Relaxed structures from a DFT study of Mn on Ga's site at the P core of the 30° Shockley partial in GaP (F-43m)

They can include metastable forms and reference structures, such as a clean host or a free molecule. Learned potentials proposed many of the starting structures, and made any amorphous part.

The defect in the perfect supercell (Ga287MnP288, charge +1, net moment 3 μB), relaxed in r2SCAN:
576
Lattice="20.0321 -18.8864 0 20.0321 18.8864 0 0 0 15.4207" pbc="T T T"
P 20.032 -16.526 -0.001
Ga 22.259 -15.74 0
P 15.581 -13.378 -0.002
P 22.257 -13.379 0.002
Ga 17.807 -12.591 0
Ga 24.483 -12.594 0.004
P 17.807 -10.23 0
P 24.481 -10.233 0.005
Ga 13.355 -9.444 0
Ga 20.033 -9.443 0.002
Ga 26.706 -9.447 0.009
P 13.355 -7.082 0
P 20.033 -7.082 0.002
P 26.698 -7.086 0.012
Ga 8.903 -6.297 -0.001
Ga 15.581 -6.295 0.001
Ga 22.258 -6.294 0.004
Ga 28.924 -6.303 0.022
P 8.903 -3.936 0
P 15.581 -3.934 0.001
P 22.258 -3.934 0.002
P 28.935 -3.94 0.001
Ga 11.129 -3.149 0
Ga 17.806 -3.147 0.002
Ga 24.483 -3.147 0.002
P 4.451 -0.788 -0.001
P 11.129 -0.787 0.001
P 17.806 -0.786 0.002
P 24.483 -0.787 0.001
Ga 6.677 -0.003 0
Ga 13.354 -0.002 0.002
Ga 20.032 0.001 0.001
Ga 26.708 0 -0.001
P 6.676 2.358 0.002
P 13.354 2.361 0.003
P 20.032 2.362 0.001
Ga 8.902 3.142 0.003
Ga 15.579 3.147 0.001
Ga 22.257 3.148 0
P 8.9 5.504 0.005
P 15.579 5.511 0.002
P 22.257 5.509 -0.001
Ga 11.126 6.285 0.007
Ga 17.806 6.296 0
P 11.124 8.648 0.013
Ga 13.349 9.433 0.013
P 13.318 11.795 0.019
Ga 18.92 -15.739 1.927
P 18.919 -13.378 1.928
P 25.594 -13.381 1.931
Ga 14.468 -12.591 1.926
Ga 21.145 -12.591 1.929
P 14.468 -10.23 1.927
P 21.144 -10.231 1.93
P 27.818 -10.234 1.935
Ga 10.016 -9.444 1.926
Ga 16.694 -9.443 1.928
Ga 23.369 -9.444 1.933
P 10.017 -7.083 1.926
P 16.694 -7.082 1.929
P 23.367 -7.083 1.933
P 30.04 -7.087 1.945
Ga 12.242 -6.296 1.928
Ga 18.92 -6.294 1.93
Ga 25.59 -6.294 1.94
Ga 32.266 -6.305 1.949
P 5.564 -3.936 1.926
P 12.242 -3.935 1.928
P 18.919 -3.934 1.93
P 25.596 -3.935 1.931
P 32.273 -3.941 1.925
Ga 7.79 -3.15 1.927
Ga 14.468 -3.148 1.929
Ga 21.145 -3.147 1.93
Ga 27.821 -3.149 1.93
Ga 34.497 -3.148 1.923
P 1.112 -0.788 1.925
P 7.79 -0.789 1.928
P 14.467 -0.787 1.929
P 21.145 -0.786 1.929
P 27.822 -0.789 1.926
P 34.5 -0.788 1.924
Ga 3.339 -0.001 1.927
Ga 10.015 -0.003 1.929
Ga 16.693 0 1.929
Ga 23.37 0.001 1.928
Ga 30.048 -0.006 1.924
Ga 36.726 0.001 1.925
P 3.338 2.359 1.928
P 10.015 2.358 1.931
P 16.693 2.362 1.929
P 23.37 2.361 1.927
P 30.05 2.357 1.922
P 36.726 2.361 1.925
Ga 5.563 3.145 1.93
Ga 12.241 3.142 1.931
Ga 18.919 3.148 1.928
Ga 25.596 3.147 1.926
Ga 32.275 3.146 1.925
P 12.241 5.504 1.934
P 18.918 5.509 1.927
P 25.596 5.508 1.926
P 32.275 5.508 1.925
Ga 7.787 6.291 1.933
Ga 14.466 6.287 1.931
Ga 21.145 6.295 1.926
Ga 27.822 6.294 1.925
P 14.467 8.649 1.938
P 21.144 8.656 1.925
P 27.823 8.655 1.925
Ga 10.01 9.438 1.94
Ga 16.691 9.443 1.924
Ga 23.37 9.443 1.925
P 16.68 11.804 1.917
P 23.369 11.803 1.923
Ga 18.913 12.593 1.917
Ga 25.596 12.59 1.925
P 18.916 14.952 1.922
Ga 21.145 15.739 1.923
P 35.612 -3.934 3.849
P 20.027 11.804 3.847
Ga 15.578 12.593 3.849
Ga 22.256 12.592 3.849
P 20.032 -16.526 3.854
Ga 22.258 -15.739 3.856
P 15.581 -13.377 3.854
P 22.257 -13.379 3.857
Ga 17.807 -12.59 3.855
Ga 24.482 -12.593 3.858
P 11.13 -10.231 3.853
P 17.806 -10.23 3.856
P 24.482 -10.232 3.86
Ga 13.356 -9.443 3.855
Ga 20.032 -9.443 3.858
Ga 26.706 -9.445 3.862
P 13.356 -7.082 3.855
P 20.032 -7.082 3.858
P 26.705 -7.084 3.864
Ga 8.903 -6.297 3.854
Ga 15.582 -6.295 3.857
Ga 22.256 -6.294 3.861
Ga 28.927 -6.296 3.869
P 8.903 -3.936 3.854
P 15.581 -3.934 3.857
P 22.258 -3.934 3.858
P 28.934 -3.936 3.857
Ga 4.452 -3.149 3.853
Ga 11.129 -3.149 3.856
Ga 17.806 -3.147 3.857
Ga 24.483 -3.147 3.858
Ga 31.159 -3.148 3.851
P 4.451 -0.788 3.854
P 11.129 -0.788 3.857
P 17.806 -0.785 3.857
P 24.483 -0.787 3.856
P 31.162 -0.787 3.851
P 37.838 -0.786 3.852
Ga 0 0 3.853
Ga 6.677 -0.002 3.856
Ga 13.354 -0.002 3.857
Ga 20.032 0.001 3.857
Ga 26.709 0 3.854
Ga 33.387 0.001 3.851
P 6.676 2.359 3.857
P 13.354 2.359 3.859
P 20.031 2.362 3.856
P 26.71 2.36 3.853
P 33.388 2.361 3.852
Ga 8.902 3.144 3.858
Ga 15.58 3.145 3.857
Ga 22.257 3.148 3.855
Ga 28.935 3.145 3.851
Ga 35.614 3.149 3.853
P 8.902 5.506 3.86
P 15.58 5.507 3.859
P 22.257 5.509 3.854
P 28.936 5.506 3.851
Ga 11.127 6.291 3.861
Ga 17.805 6.295 3.854
Ga 24.483 6.295 3.853
Ga 31.162 6.295 3.853
P 11.127 8.653 3.863
P 17.805 8.657 3.853
P 24.483 8.655 3.852
Ga 13.352 9.44 3.862
Ga 20.031 9.443 3.852
Ga 26.709 9.442 3.853
P 13.355 11.8 3.868
P 26.709 11.802 3.852
P 22.256 14.951 3.851
Ga 17.806 15.74 3.851
Ga 18.92 -15.737 5.782
P 18.92 -13.377 5.783
P 25.596 -13.379 5.785
Ga 14.469 -12.589 5.781
Ga 21.145 -12.591 5.784
P 14.469 -10.229 5.782
P 21.145 -10.23 5.785
P 27.821 -10.231 5.788
Ga 10.017 -9.444 5.781
Ga 16.695 -9.442 5.784
Ga 23.37 -9.444 5.787
P 10.016 -7.083 5.782
P 16.695 -7.081 5.785
P 23.37 -7.083 5.788
P 30.047 -7.083 5.791
Ga 12.242 -6.296 5.783
Ga 18.921 -6.294 5.786
Ga 25.594 -6.294 5.79
Ga 32.269 -6.292 5.782
P 5.564 -3.936 5.78
P 12.242 -3.935 5.784
P 18.92 -3.933 5.785
P 25.597 -3.934 5.786
P 32.274 -3.933 5.776
Ga 7.79 -3.149 5.782
Ga 14.467 -3.148 5.784
Ga 21.145 -3.146 5.785
Ga 27.821 -3.147 5.784
Ga 34.5 -3.145 5.776
P 1.114 -0.786 5.78
P 7.79 -0.788 5.783
P 14.467 -0.787 5.785
P 21.145 -0.786 5.785
P 27.823 -0.787 5.782
P 34.501 -0.785 5.778
Ga 3.34 0 5.782
Ga 10.015 -0.002 5.784
Ga 16.692 0.001 5.785
Ga 23.37 0.001 5.784
Ga 30.047 0.002 5.777
Ga 36.727 0.002 5.779
P 3.339 2.36 5.783
P 10.015 2.359 5.785
P 16.693 2.363 5.786
P 23.371 2.361 5.782
P 30.049 2.362 5.779
P 36.726 2.362 5.78
Ga 5.564 3.146 5.784
Ga 12.241 3.145 5.786
Ga 18.919 3.148 5.784
Ga 25.596 3.147 5.781
Ga 32.275 3.15 5.779
P 12.241 5.507 5.788
P 18.918 5.51 5.783
P 25.597 5.508 5.781
P 32.275 5.51 5.78
Ga 7.789 6.294 5.787
Ga 14.466 6.293 5.786
Ga 21.145 6.296 5.781
Ga 27.822 6.294 5.78
P 14.468 8.654 5.787
P 21.144 8.657 5.78
P 27.823 8.655 5.78
Ga 10.014 9.442 5.79
Ga 16.693 9.444 5.781
Ga 23.37 9.443 5.78
P 16.696 11.804 5.774
P 23.369 11.803 5.777
Ga 18.921 12.593 5.776
Ga 25.596 12.59 5.779
P 18.92 14.953 5.777
Ga 21.146 15.74 5.779
P 20.033 -16.524 7.709
Ga 22.259 -15.738 7.71
P 15.582 -13.376 7.709
P 22.259 -13.377 7.711
Ga 17.808 -12.589 7.71
Ga 24.484 -12.591 7.713
P 11.13 -10.23 7.709
P 17.808 -10.229 7.711
P 24.484 -10.23 7.714
Ga 13.356 -9.443 7.71
Ga 20.034 -9.442 7.713
Ga 26.709 -9.444 7.715
P 13.355 -7.082 7.711
P 20.035 -7.081 7.715
P 26.712 -7.083 7.717
Ga 8.903 -6.297 7.709
Ga 15.581 -6.295 7.712
Ga 22.261 -6.293 7.716
Ga 28.936 -6.294 7.718
P 8.903 -3.936 7.71
P 15.581 -3.934 7.712
P 22.259 -3.934 7.714
P 28.937 -3.933 7.712
P 35.616 -3.932 7.702
Ga 4.453 -3.148 7.708
Ga 11.129 -3.149 7.711
Ga 17.806 -3.147 7.713
Ga 24.484 -3.146 7.713
Ga 31.16 -3.141 7.7
P 4.452 -0.787 7.709
P 11.129 -0.787 7.712
P 17.806 -0.785 7.713
P 24.484 -0.787 7.712
P 31.162 -0.782 7.704
P 37.84 -0.785 7.706
Ga 0.002 0.002 7.707
Ga 6.678 -0.001 7.71
Ga 13.354 -0.001 7.713
Ga 20.032 0.001 7.712
Ga 26.709 0.001 7.709
Ga 33.388 0.004 7.704
P 6.678 2.36 7.712
P 13.354 2.362 7.714
P 20.032 2.362 7.711
P 26.71 2.361 7.709
P 33.388 2.364 7.706
Ga 8.903 3.146 7.712
Ga 15.579 3.149 7.714
Ga 22.258 3.148 7.71
Ga 28.934 3.148 7.706
Ga 35.614 3.151 7.707
P 8.903 5.508 7.714
P 15.579 5.512 7.715
P 22.257 5.509 7.709
P 28.936 5.509 7.708
Ga 11.128 6.295 7.714
Ga 17.806 6.296 7.711
Ga 24.483 6.295 7.708
Ga 31.162 6.296 7.708
P 11.129 8.657 7.716
P 17.806 8.657 7.708
P 24.483 8.656 7.708
Ga 13.353 9.444 7.713
Ga 20.033 9.444 7.708
Ga 26.709 9.442 7.708
P 13.36 11.805 7.695
P 20.036 11.804 7.702
P 26.709 11.803 7.708
Ga 15.584 12.594 7.7
Ga 22.261 12.592 7.705
P 22.259 14.952 7.706
Ga 17.81 15.742 7.704
Ga 18.922 -15.736 9.636
P 18.921 -13.376 9.638
P 25.597 -13.378 9.64
Ga 14.469 -12.59 9.636
Ga 21.147 -12.59 9.639
P 14.469 -10.229 9.637
P 21.147 -10.229 9.64
P 27.824 -10.23 9.642
Ga 10.016 -9.444 9.636
Ga 16.695 -9.442 9.638
Ga 23.373 -9.442 9.641
P 10.016 -7.083 9.637
P 16.695 -7.081 9.639
P 23.377 -7.082 9.645
P 30.058 -7.08 9.644
Ga 12.242 -6.296 9.638
Ga 18.92 -6.294 9.641
Ga 25.605 -6.293 9.645
Ga 32.285 -6.289 9.615
P 5.565 -3.935 9.636
P 12.242 -3.935 9.639
P 18.92 -3.933 9.64
P 25.599 -3.934 9.642
P 32.278 -3.928 9.624
Ga 7.791 -3.149 9.637
Ga 14.467 -3.148 9.639
Ga 21.145 -3.146 9.641
Ga 27.824 -3.147 9.638
Ga 34.504 -3.141 9.626
P 1.115 -0.785 9.635
P 7.791 -0.787 9.638
P 14.467 -0.786 9.64
P 21.145 -0.786 9.639
P 27.823 -0.786 9.637
P 34.503 -0.782 9.631
Ga 3.341 0.001 9.636
Ga 10.016 -0.001 9.639
Ga 16.693 0.001 9.64
Ga 23.37 0.001 9.639
Ga 30.046 0.004 9.629
Ga 36.729 0.004 9.632
P 3.34 2.361 9.638
P 10.016 2.361 9.64
P 16.693 2.363 9.641
P 23.371 2.361 9.638
P 30.049 2.364 9.634
P 36.728 2.364 9.635
Ga 5.566 3.147 9.639
Ga 12.241 3.148 9.641
Ga 18.919 3.149 9.639
Ga 25.596 3.148 9.637
Ga 32.275 3.15 9.633
P 12.241 5.511 9.643
P 18.919 5.51 9.638
P 25.596 5.508 9.636
P 32.275 5.51 9.636
Ga 7.79 6.295 9.641
Ga 14.465 6.298 9.644
Ga 21.145 6.296 9.637
Ga 27.822 6.295 9.636
P 14.466 8.665 9.643
P 21.145 8.657 9.636
P 27.823 8.655 9.636
Ga 10.017 9.445 9.643
Ga 16.694 9.445 9.636
Ga 23.371 9.443 9.635
P 16.705 11.806 9.621
P 23.37 11.804 9.635
Ga 18.929 12.595 9.63
Ga 25.597 12.59 9.636
P 18.923 14.954 9.631
Ga 21.15 15.741 9.634
Ga 31.166 -3.139 11.547
P 13.359 11.836 11.544
Ga 15.591 12.597 11.543
P 20.034 -16.523 11.564
Ga 22.261 -15.737 11.565
P 15.582 -13.376 11.564
P 22.26 -13.376 11.567
Ga 17.808 -12.59 11.565
Ga 24.486 -12.591 11.567
P 11.129 -10.23 11.564
P 17.808 -10.229 11.566
P 24.486 -10.229 11.57
Ga 13.355 -9.443 11.565
Ga 20.034 -9.442 11.567
Ga 26.714 -9.443 11.57
P 13.355 -7.082 11.566
P 20.034 -7.081 11.568
P 26.723 -7.082 11.577
Ga 8.903 -6.297 11.565
Ga 15.581 -6.295 11.567
Ga 22.26 -6.294 11.569
Ga 28.96 -6.293 11.578
P 8.903 -3.935 11.565
P 15.581 -3.934 11.567
P 22.259 -3.934 11.568
P 28.942 -3.933 11.568
P 35.619 -3.929 11.552
Ga 4.453 -3.148 11.564
Ga 11.129 -3.149 11.566
Ga 17.806 -3.147 11.568
Ga 24.484 -3.147 11.568
P 4.452 -0.787 11.565
P 11.129 -0.787 11.567
P 17.806 -0.786 11.568
P 24.484 -0.787 11.566
P 31.163 -0.778 11.558
P 37.842 -0.783 11.56
Ga 0.005 0.003 11.562
Ga 6.679 -0.001 11.566
Ga 13.354 -0.001 11.568
Ga 20.032 0.001 11.567
Ga 26.709 0 11.565
Ga 33.39 0.004 11.557
P 6.678 2.361 11.567
P 13.354 2.362 11.568
P 20.032 2.362 11.566
P 26.709 2.361 11.564
P 33.389 2.365 11.562
Ga 8.904 3.146 11.568
Ga 15.579 3.149 11.568
Ga 22.258 3.148 11.565
Ga 28.935 3.147 11.563
Ga 35.615 3.15 11.562
P 8.904 5.51 11.569
P 15.579 5.513 11.569
P 22.257 5.509 11.565
P 28.936 5.508 11.564
Ga 11.129 6.297 11.571
Ga 17.806 6.297 11.566
Ga 24.483 6.295 11.564
Ga 31.161 6.295 11.563
P 11.129 8.664 11.573
P 17.805 8.659 11.565
P 24.483 8.656 11.563
Ga 20.032 9.444 11.563
Ga 26.709 9.442 11.563
Ga 13.351 9.463 11.573
P 20.03 11.805 11.562
P 26.709 11.803 11.564
Ga 22.258 12.592 11.563
P 22.258 14.952 11.562
Ga 17.815 15.744 11.557
Ga 18.922 -15.738 13.492
P 18.92 -13.377 13.493
P 25.596 -13.379 13.496
Ga 14.469 -12.591 13.492
Ga 21.147 -12.591 13.494
P 14.468 -10.23 13.492
P 21.146 -10.23 13.495
P 27.817 -10.234 13.501
Ga 10.016 -9.444 13.492
Ga 16.694 -9.443 13.494
Ga 23.372 -9.443 13.497
P 10.016 -7.083 13.492
P 16.694 -7.082 13.494
P 23.373 -7.082 13.497
P 30.051 -7.088 13.53
Ga 12.242 -6.296 13.493
Ga 18.92 -6.295 13.495
Ga 25.6 -6.294 13.499
Mn 32.281 -6.301 13.487
P 5.564 -3.936 13.492
P 12.242 -3.935 13.494
P 18.919 -3.934 13.495
P 25.598 -3.934 13.496
P 32.281 -3.933 13.469
Ga 7.791 -3.149 13.493
Ga 14.467 -3.148 13.495
Ga 21.145 -3.147 13.495
Ga 27.824 -3.149 13.495
Ga 34.509 -3.143 13.478
P 1.113 -0.787 13.491
P 7.79 -0.788 13.493
P 14.467 -0.786 13.495
P 21.145 -0.786 13.495
P 27.823 -0.788 13.492
P 34.502 -0.78 13.486
Ga 3.34 -0.001 13.492
Ga 10.016 -0.002 13.494
Ga 16.693 0 13.495
Ga 23.37 0.001 13.494
Ga 30.047 -0.004 13.489
Ga 36.733 0.002 13.488
P 3.339 2.361 13.493
P 10.016 2.361 13.495
P 16.693 2.362 13.495
P 23.37 2.361 13.493
P 30.049 2.359 13.49
P 36.726 2.363 13.49
Ga 5.566 3.145 13.495
Ga 12.241 3.146 13.496
Ga 18.919 3.148 13.494
Ga 25.596 3.148 13.492
Ga 32.275 3.147 13.49
P 12.241 5.511 13.498
P 18.918 5.51 13.493
P 25.596 5.508 13.491
P 32.275 5.508 13.491
Ga 7.791 6.288 13.498
Ga 14.465 6.299 13.496
Ga 21.145 6.296 13.492
Ga 27.822 6.294 13.491
P 14.462 8.666 13.498
P 21.144 8.657 13.491
P 27.823 8.655 13.491
Ga 10.015 9.432 13.507
Ga 16.691 9.445 13.492
Ga 23.37 9.443 13.491
P 16.683 11.807 13.483
P 23.37 11.804 13.49
Ga 18.915 12.592 13.488
Ga 25.597 12.59 13.491
P 18.917 14.953 13.488
Ga 21.146 15.739 13.489
P 11.13 -10.231 15.419
P 35.605 -3.935 15.413
Ga 31.165 -3.166 15.412
Ga 4.452 -3.149 15.419
P 31.164 -0.795 15.413
P 37.837 -0.787 15.417
Ga 0.001 0 15.418
Ga 33.388 -0.003 15.417
P 26.709 2.36 15.419
P 33.387 2.359 15.417
Ga 28.935 3.146 15.418
Ga 35.614 3.147 15.419
P 28.936 5.507 15.418
Ga 24.483 6.295 15.419
Ga 31.161 6.295 15.419
P 17.804 8.657 15.419
P 24.483 8.656 15.418
Ga 20.031 9.443 15.418
Ga 26.709 9.442 15.419
P 20.028 11.804 15.415
P 26.709 11.803 15.419
Ga 15.557 12.591 15.404
Ga 22.257 12.591 15.416
P 22.256 14.951 15.417
Ga 17.805 15.739 15.415
